Relaxed surfaces of HfZrO4 (P-1)

Miller indices refer to the conventional cell with roughly a = 5.2 Å, b = 5.2 Å, c = 5.3 Å, alpha = 89.8°, beta = 80.1°, gamma = 89.8°. A slab's termination, or an adsorbate's site, needn't be the most stable one. Unless it was free, the lattice is the bulk crystal's, which may come from another functional.

A (-111) slab (8 Hf, 32 O and 8 Zr atoms), relaxed in r2SCAN:
48
Lattice="7.3201 0 0 -3.0913 6.7558 0 0 0 25.8618" pbc="T T F"
O 5.576 2.335 7.586
O 1.18 1.613 7.862
O 3.294 4.178 7.933
O -0.253 5.038 8.116
Zr 1.538 3.605 8.586
Hf 5.264 4.037 8.555
Zr 6.567 1.083 8.764
Hf 2.577 0.31 8.881
O 4.639 0.314 9.235
O -2.418 6.181 9.202
O -0.457 2.869 9.709
O 2.545 2.191 9.841
O 1.774 4.591 10.384
O 4.717 3.922 10.578
O -0.43 6.409 10.822
O 6.539 0.608 10.993
Hf 1.595 6.382 11.314
Zr -2.35 5.891 11.436
Zr 2.814 3.176 11.601
Hf -1.081 2.708 11.707
O 4.352 1.722 12.029
O 0.919 2.696 12.194
O 3.134 5.161 12.467
O -1.277 4.479 12.667
O 1.177 0.128 13.194
O 0.995 6.201 13.395
O 6.302 1.91 13.668
O 2.868 2.885 13.833
Hf 0.982 1.898 14.155
Zr 4.407 1.43 14.261
Zr -0.841 5.471 14.426
Hf 2.534 4.98 14.548
O 0.681 3.999 14.868
O 4.56 4.954 15.04
O 2.504 0.684 15.284
O 5.447 0.016 15.478
O 4.676 2.416 16.021
O 0.358 1.737 16.152
O 2.582 4.292 16.627
O -0.772 5.181 16.66
Hf 4.643 4.296 16.981
Zr 0.654 3.524 17.098
Hf 1.956 0.57 17.307
Zr 5.683 1.002 17.275
O 4.382 6.325 17.746
O 3.927 0.428 17.929
O -1.28 2.994 18
O 1.644 2.272 18.276

A (11-2) slab (12 Hf, 48 O and 12 Zr atoms), relaxed in r2SCAN:
72
Lattice="7.3005 0 0 -0.5053 9.5186 0 0 0 27.75" pbc="T T F"
O 2.344 3.394 7.319
O 6.137 3.085 7.426
O 3.981 0.984 7.819
Zr 4.142 2.904 8.035
Hf 0.61 2.774 8.23
O 1.003 0.644 8.286
Hf 2.875 0.343 9.345
O 6.122 7.085 9.479
O 2.701 2.302 9.648
O 0.451 4.334 9.604
O 2.67 6.327 9.58
Zr 6.36 9.307 9.588
O 6.829 1.878 9.882
O 4.723 3.954 9.948
O 4.297 9.281 10.003
Zr 0.701 6.291 10.188
O 0.966 8.479 10.198
Hf 4.463 6.022 10.368
Hf 6.628 3.367 11.227
Zr 3.216 3.001 11.519
O 2.902 0.618 11.576
O 6.398 5.441 11.556
O 6.336 9.312 11.646
O 3.426 4.965 11.935
O 4.21 7.351 11.888
O 1.194 3.073 11.999
O 5.098 2.151 12.1
Zr 4.278 9.352 12.137
O 1.21 6.782 12.174
Hf 0.898 8.902 12.419
Hf 3.062 6.354 13.41
O 6.576 3.689 13.546
O 3.172 2.802 13.645
Zr 6.935 5.918 13.58
O 2.721 8.45 13.619
O 1.03 0.875 13.798
O -0.226 7.936 13.952
O 5.383 0.361 14.131
O 4.933 6.009 14.105
Zr 1.17 2.894 14.17
O 1.529 5.123 14.204
Hf 5.043 2.458 14.34
Hf 6.701 9.428 15.331
O 6.895 2.03 15.576
Zr 3.321 8.978 15.613
O 3.007 6.66 15.65
O 4.679 3.847 15.815
O 6.91 5.739 15.751
O 3.894 1.461 15.862
O 1.263 9.019 16.104
O 1.706 3.371 16.194
Zr 4.888 5.811 16.231
O 5.202 8.194 16.174
Hf 1.476 5.445 16.523
Hf 3.642 2.79 17.382
O 7.139 0.333 17.552
Zr 0.103 2.52 17.562
O 3.302 9.049 17.747
O 3.382 4.858 17.802
O 1.275 6.933 17.868
O 0.353 4.478 18.146
O 5.403 6.509 18.102
O 5.435 2.485 18.17
Zr 1.239 9.023 18.162
O 1.983 1.727 18.271
Hf 5.23 8.469 18.405
Hf 0.194 6.038 19.52
O -0.199 8.168 19.464
Zr 3.963 5.908 19.715
O 4.124 7.828 19.931
O 1.967 5.726 20.324
O 5.76 5.418 20.431

A (112) slab (10 Hf, 40 O and 10 Zr atoms), relaxed in r2SCAN:
60
Lattice="7.3005 0 0 -0.7044 8.5005 0 0 0 27.4037" pbc="T T F"
O 3.67 6.509 7.734
O 6.553 0.375 7.956
O -0.038 6.435 8.223
Zr 1.92 6.978 8.557
O 2.153 0.586 8.709
Hf 5.418 7.111 8.686
Hf 0.171 1.339 9.396
O 5.515 1.971 9.846
O 0.196 3.483 9.824
O 3.511 7.908 9.852
Zr 3.564 1.366 10.048
O 2.009 5.811 10.209
O 3.574 3.46 10.385
O 6.401 8.146 10.387
Zr 5.656 3.868 10.746
O 5.137 5.924 10.652
O 1.708 1.775 10.987
Hf 1.729 3.97 11.157
Hf 3.182 6.912 11.636
O 3.909 0.715 12.048
O -0.123 4.98 12.039
Zr 6.585 7.033 12.078
O 1.312 7.535 12.225
O 5.746 2.904 12.51
O 2.917 5.095 12.531
O 0.002 0.501 12.97
Zr 1.99 1.041 13.04
O 4.692 7.342 13.052
O 1.42 3.125 13.153
Hf 5.429 1.077 13.474
Hf 6.852 4.111 13.93
O 3.56 2.063 14.251
Zr 2.991 4.147 14.364
O 4.979 4.687 14.433
O -0.416 6.346 14.352
O 2.063 0.093 14.873
O 6.535 2.284 14.894
O 2.965 6.154 15.178
Zr 4.992 6.655 15.326
O 5.103 0.208 15.364
O 1.071 4.473 15.356
Hf 1.094 6.776 15.768
Hf 3.252 1.218 16.247
O 3.272 3.413 16.417
Zr 6.625 1.32 16.657
O 6.44 7.765 16.752
O 1.406 1.728 17.018
O 5.176 5.543 17.017
O 2.267 7.877 17.195
Zr 1.417 3.822 17.356
O 4.784 1.705 17.58
O 6.766 3.217 17.558
O 0.765 5.781 17.552
Hf 4.809 3.849 18.008
O 2.827 4.602 18.695
Hf 6.158 6.577 18.718
Zr 2.356 6.71 18.847
O 4.314 7.253 19.181
O 5.728 4.813 19.448
O 0.607 7.179 19.67

A (2-11) slab (10 Hf, 40 O and 10 Zr atoms), relaxed in r2SCAN:
60
Lattice="7.4443 0 0 -0.457 8.5174 0 0 0 25.4862" pbc="T T F"
O 2.756 4.714 7.028
O 4.734 2.412 7.678
O 0.962 2.112 7.979
Hf 1.297 4.088 8.145
Zr 4.459 4.461 8.144
O 5.074 6.355 8.155
O 1.792 8.008 8.39
Zr 2.985 1.291 8.619
O 6.656 3.955 8.615
Hf 6.368 1.724 8.785
O 4.744 0.433 9.184
O 2.864 3.47 9.254
O 6.709 8.456 9.501
O 1.14 5.401 9.768
Hf 5.01 7.211 9.931
O 4.696 4.958 10.242
Zr 1.003 7.567 10.157
O 2.264 1.023 10.487
O 6.037 2.397 10.603
Zr 6.78 4.415 10.782
O 3.076 6.864 10.873
Hf 2.776 4.656 11.071
O 6.657 6.507 11.166
O 1.051 3.426 11.396
O 3.527 3.016 12.019
O 4.907 8.443 12.019
Hf 1.805 1.757 12.377
O 1.046 8.047 12.35
Zr 5.219 1.971 12.535
O 6.055 3.959 12.627
O 2.306 5.44 12.859
Zr 3.142 7.428 12.951
O 7.315 1.352 13.136
Hf 6.556 7.642 13.11
O 3.454 0.956 13.467
O 4.833 6.383 13.467
O -0.135 5.973 14.091
O 1.704 2.892 14.32
Hf 5.585 4.743 14.415
O 5.285 2.535 14.614
Zr 1.581 4.984 14.704
O 2.324 7.002 14.883
O 6.097 8.376 14.999
O 3.665 4.442 15.245
Zr -0.087 1.832 15.33
Hf 3.351 2.188 15.555
O 7.221 3.999 15.718
O 1.652 0.943 15.986
O 5.497 5.93 16.232
O 4.074 0.449 16.303
Hf 1.993 7.675 16.701
O 1.705 5.444 16.871
Zr 5.376 8.108 16.867
O 6.569 1.391 17.096
O 3.287 3.044 17.331
Zr 3.902 4.938 17.342
Hf 7.064 5.311 17.341
O -0.045 7.288 17.507
O 3.627 6.987 17.808
O 5.605 4.685 18.458

A (211) slab (10 Hf, 40 O and 10 Zr atoms), relaxed in r2SCAN:
60
Lattice="7.4295 0 0 0.4387 8.5146 0 0 0 25.487" pbc="T T F"
O 7.553 6.31 7.024
O 1.573 0.113 7.666
O 5.31 0.398 7.95
O 2.386 4.701 8.136
Zr 6.054 6.918 8.094
Hf 1.785 6.613 8.175
O 6.549 3.028 8.393
Hf 7.262 1.222 8.625
O 3.939 7.087 8.611
Zr 3.23 0.809 8.78
O 1.593 2.075 9.18
O 7.62 7.565 9.244
O 4.038 2.591 9.499
O 5.869 5.616 9.747
Zr 2.322 3.835 9.896
Hf 5.769 3.476 10.155
O 2.017 6.09 10.233
O 6.549 1.494 10.472
O 2.893 0.124 10.611
Hf 4.076 6.621 10.765
O 0.366 4.161 10.886
Zr 7.51 6.368 11.085
O 3.984 4.55 11.155
O 5.78 7.594 11.378
O 2.2 2.576 12.028
O 0.841 8.017 12.029
O 5.804 2.992 12.336
Zr 6.095 0.756 12.376
Hf 2.084 0.546 12.539
O 3.358 7.073 12.604
Hf 0.438 3.597 12.948
O 7.033 5.585 12.883
Zr 3.856 3.387 13.111
O 4.148 1.151 13.151
O 0.322 1.567 13.459
O 2.12 4.64 13.458
O 4.611 5.064 14.109
O 6.407 8.108 14.332
Zr 2.88 6.289 14.402
O 2.595 8.497 14.601
Hf 6.315 6.037 14.722
O 7.059 4.019 14.876
O 3.403 2.649 15.015
Hf 4.183 0.667 15.332
O 0.944 6.567 15.254
Zr 0.2 0.308 15.591
O 4.521 7.042 15.74
O 5.914 1.552 15.988
O 2.77 5.093 16.243
O 0.93 2.068 16.307
Zr 6.722 3.334 16.707
Hf 2.69 2.921 16.862
O 6.452 5.57 16.876
O 3.403 1.115 17.094
Hf 1.176 6.044 17.312
Zr 4.336 5.74 17.393
O 0.575 7.956 17.351
O 4.642 3.745 17.537
O 0.949 4.03 17.821
O 2.837 6.348 18.463

A (1-10) slab (6 Hf, 24 O and 6 Zr atoms), relaxed in r2SCAN:
36
Lattice="5.3126 0 0 -0.852 7.2703 0 0 0 24.5101" pbc="T T F"
O 2.571 2.904 7.588
O 0.058 2.992 7.647
O 2.869 5.904 7.727
O 0.254 6.523 7.918
Hf 1.233 1.319 7.985
Zr 1.336 4.67 8.082
O 4.9 1.001 9.11
Zr 3.901 2.822 9.192
Hf 3.917 6.234 9.353
O 2.259 1.43 9.605
O -0.134 4.567 9.669
O 2.509 4.475 9.794
O 2.715 6.667 11.111
O 0.074 6.732 11.192
O 3.886 2.412 11.301
Hf 1.275 4.988 11.469
Zr 2.182 1.146 11.667
O 1.222 2.948 11.812
O -0.412 4.717 12.698
Zr 3.941 6.519 12.843
Hf 4.848 2.677 13.041
O 2.237 5.253 13.209
O 0.736 0.933 13.318
O 3.408 0.998 13.399
O 3.614 3.19 14.716
O 0.945 3.098 14.842
O 3.864 6.235 14.905
Hf 2.206 1.431 15.157
Zr 2.222 4.843 15.318
O 1.223 6.664 15.4
Zr 4.787 2.995 16.428
Hf -0.422 6.346 16.525
O 0.556 1.142 16.592
O 3.254 1.761 16.783
O 0.753 4.673 16.863
O 3.552 4.761 16.922
